Relaxed surfaces of LaIrSb (Pnma)

Miller indices refer to the conventional cell with roughly a = 7.5 Å, b = 4.7 Å, c = 8.0 Å. A slab's termination, or an adsorbate's site, needn't be the most stable one. Unless it was free, the lattice is the bulk crystal's, which may come from another functional.

A (101) slab (8 Ir, 8 La and 8 Sb atoms), relaxed in RPBE:
24
Lattice="4.6821 0 0 0 11.1143 0 0 0 24.8018" pbc="T T F"
La 1.171 4.448 7.953
La 3.512 9.915 8.023
Sb 3.512 2.233 8.099
Sb 3.512 6.597 8.412
Ir 1.171 7.919 8.561
Ir 1.171 1.34 9.039
Ir 3.512 4.483 10.214
Sb 1.171 9.981 10.202
Sb 1.171 3.356 11.059
La 1.171 6.784 11.192
La 3.512 1.072 11.258
Ir 3.512 9.256 11.421
Ir 1.171 1.858 13.381
La 1.171 10.043 13.543
La 3.512 4.33 13.61
Sb 3.512 7.758 13.743
Sb 3.512 1.133 14.6
Ir 1.171 6.632 14.588
Ir 3.512 9.774 15.763
Ir 3.512 3.195 16.241
Sb 1.171 4.517 16.39
Sb 1.171 8.881 16.703
La 1.171 1.2 16.779
La 3.512 6.666 16.849

A (101) slab with H added as an adsorbate (1 H, 16 Ir, 16 La and 16 Sb atoms), relaxed in RPBE with the first 30 atoms held:
49
Lattice="9.3642 0 0 0 11.1143 0 0 0 24.8018" pbc="T T F"
La 1.171 4.448 6.703
La 5.853 4.448 6.703
Sb 3.512 2.233 6.849
Sb 8.194 2.233 6.849
La 3.512 9.915 6.773
La 8.194 9.915 6.773
Sb 3.512 6.597 7.162
Sb 8.194 6.597 7.162
Ir 1.171 7.919 7.311
Ir 5.853 7.919 7.311
Ir 1.171 1.34 7.789
Ir 5.853 1.34 7.789
Ir 3.512 4.483 8.964
Ir 8.194 4.483 8.964
Sb 1.171 9.981 8.952
Sb 5.853 9.981 8.952
Sb 1.171 3.356 9.809
Sb 5.853 3.356 9.809
La 1.171 6.784 9.942
La 5.853 6.784 9.942
La 3.512 1.072 10.008
La 8.194 1.072 10.008
Ir 3.512 9.256 10.171
Ir 8.194 9.256 10.171
Ir 1.171 1.858 12.131
Ir 5.853 1.858 12.131
La 1.171 10.043 12.293
La 5.853 10.043 12.293
La 3.512 4.33 12.36
La 8.194 4.33 12.36
Sb 3.512 7.75 12.496
Sb 8.194 7.805 12.549
Sb 8.194 1.144 13.306
Sb 3.512 1.133 13.359
Ir 1.202 6.618 13.388
Ir 5.821 6.618 13.388
Ir 3.512 9.775 14.478
Ir 8.194 9.871 14.685
Ir 3.512 3.17 15.013
Ir 8.194 3.181 14.968
Sb 1.165 4.477 15.137
Sb 5.859 4.477 15.137
Sb 1.215 8.793 15.418
Sb 5.808 8.793 15.418
La 1.121 1.125 15.518
La 5.902 1.125 15.518
La 3.512 6.596 15.614
La 8.194 6.652 15.604
H 8.194 10.802 16.054

A (101) slab with H added as an adsorbate (1 H, 16 Ir, 16 La and 16 Sb atoms), relaxed in RPBE with the first 30 atoms held:
49
Lattice="9.3642 0 0 0 11.1143 0 0 0 24.8018" pbc="T T F"
La 1.171 4.448 6.703
La 5.853 4.448 6.703
Sb 3.512 2.233 6.849
Sb 8.194 2.233 6.849
La 3.512 9.915 6.773
La 8.194 9.915 6.773
Sb 3.512 6.597 7.162
Sb 8.194 6.597 7.162
Ir 1.171 7.919 7.311
Ir 5.853 7.919 7.311
Ir 1.171 1.34 7.789
Ir 5.853 1.34 7.789
Ir 3.512 4.483 8.964
Ir 8.194 4.483 8.964
Sb 1.171 9.981 8.952
Sb 5.853 9.981 8.952
Sb 1.171 3.356 9.809
Sb 5.853 3.356 9.809
La 1.171 6.784 9.942
La 5.853 6.784 9.942
La 3.512 1.072 10.008
La 8.194 1.072 10.008
Ir 3.512 9.256 10.171
Ir 8.194 9.256 10.171
Ir 1.171 1.858 12.131
Ir 5.853 1.858 12.131
La 1.171 10.043 12.293
La 5.853 10.043 12.293
La 3.512 4.33 12.36
La 8.194 4.33 12.36
Sb 8.194 7.736 12.478
Sb 3.512 7.751 12.479
Ir 1.189 6.6 13.347
Ir 5.834 6.6 13.347
Sb 8.194 1.093 13.35
Sb 3.512 1.169 13.393
Ir 8.194 9.718 14.503
Ir 3.512 9.781 14.483
Ir 8.194 3.17 14.974
Sb 1.196 4.427 15.056
Sb 5.828 4.427 15.056
Ir 3.512 3.064 15.311
Sb 1.185 8.819 15.433
Sb 5.838 8.819 15.433
La 1.15 1.115 15.587
La 5.873 1.115 15.587
La 3.512 6.586 15.568
La 8.194 6.608 15.571
H 3.512 1.889 16.527

A (101) slab with CH3 added as an adsorbate (1 C, 3 H, 16 Ir, 16 La and 16 Sb atoms), relaxed in RPBE with the first 30 atoms held:
52
Lattice="9.3642 0 0 0 11.1143 0 0 0 24.8018" pbc="T T F"
La 1.171 4.448 6.703
La 5.853 4.448 6.703
Sb 3.512 2.233 6.849
Sb 8.194 2.233 6.849
La 3.512 9.915 6.773
La 8.194 9.915 6.773
Sb 3.512 6.597 7.162
Sb 8.194 6.597 7.162
Ir 1.171 7.919 7.311
Ir 5.853 7.919 7.311
Ir 1.171 1.34 7.789
Ir 5.853 1.34 7.789
Ir 3.512 4.483 8.964
Ir 8.194 4.483 8.964
Sb 1.171 9.981 8.952
Sb 5.853 9.981 8.952
Sb 1.171 3.356 9.809
Sb 5.853 3.356 9.809
La 1.171 6.784 9.942
La 5.853 6.784 9.942
La 3.512 1.072 10.008
La 8.194 1.072 10.008
Ir 3.512 9.256 10.171
Ir 8.194 9.256 10.171
Ir 1.171 1.858 12.131
Ir 5.853 1.858 12.131
La 1.171 10.043 12.293
La 5.853 10.043 12.293
La 3.512 4.33 12.36
La 8.194 4.33 12.36
Sb 3.512 7.745 12.487
Sb 8.194 7.834 12.584
Sb 3.512 1.133 13.339
Sb 8.194 1.128 13.327
Ir 1.204 6.624 13.374
Ir 5.819 6.624 13.374
Ir 3.512 9.78 14.465
Ir 8.194 9.879 14.781
Ir 8.194 3.21 14.938
Ir 3.512 3.156 15.007
Sb 1.169 4.475 15.121
Sb 5.855 4.475 15.121
Sb 1.225 8.761 15.389
Sb 5.799 8.761 15.39
La 1.151 1.109 15.512
La 5.872 1.109 15.513
La 3.512 6.576 15.613
La 8.194 6.63 15.613
H 8.194 0.869 16.736
C 8.195 10.851 16.735
H 7.329 10.556 17.364
H 9.062 10.557 17.363

A (101) slab with CH3 added as an adsorbate (1 C, 3 H, 16 Ir, 16 La and 16 Sb atoms), relaxed in RPBE with the first 30 atoms held:
52
Lattice="9.3642 0 0 0 11.1143 0 0 0 24.8018" pbc="T T F"
La 1.171 4.448 6.703
La 5.853 4.448 6.703
Sb 3.512 2.233 6.849
Sb 8.194 2.233 6.849
La 3.512 9.915 6.773
La 8.194 9.915 6.773
Sb 3.512 6.597 7.162
Sb 8.194 6.597 7.162
Ir 1.171 7.919 7.311
Ir 5.853 7.919 7.311
Ir 1.171 1.34 7.789
Ir 5.853 1.34 7.789
Ir 3.512 4.483 8.964
Ir 8.194 4.483 8.964
Sb 1.171 9.981 8.952
Sb 5.853 9.981 8.952
Sb 1.171 3.356 9.809
Sb 5.853 3.356 9.809
La 1.171 6.784 9.942
La 5.853 6.784 9.942
La 3.512 1.072 10.008
La 8.194 1.072 10.008
Ir 3.512 9.256 10.171
Ir 8.194 9.256 10.171
Ir 1.171 1.858 12.131
Ir 5.853 1.858 12.131
La 1.171 10.043 12.293
La 5.853 10.043 12.293
La 3.512 4.33 12.36
La 8.194 4.33 12.36
Sb 8.194 7.742 12.495
Sb 3.512 7.761 12.495
Sb 8.193 1.086 13.346
Ir 1.204 6.568 13.293
Ir 5.82 6.566 13.291
Sb 3.512 1.225 13.396
Ir 8.195 9.702 14.502
Ir 3.513 9.8 14.496
Ir 8.197 3.136 14.97
Sb 1.112 4.462 15.046
Sb 5.916 4.461 15.045
Ir 3.515 3.118 15.446
Sb 1.204 8.822 15.434
Sb 5.822 8.824 15.435
La 1.2 1.131 15.553
La 5.822 1.132 15.554
La 3.514 6.521 15.591
La 8.195 6.666 15.612
C 3.517 3.871 17.467
H 3.537 4.971 17.673
H 2.622 3.527 18.009
H 4.401 3.5 18.012
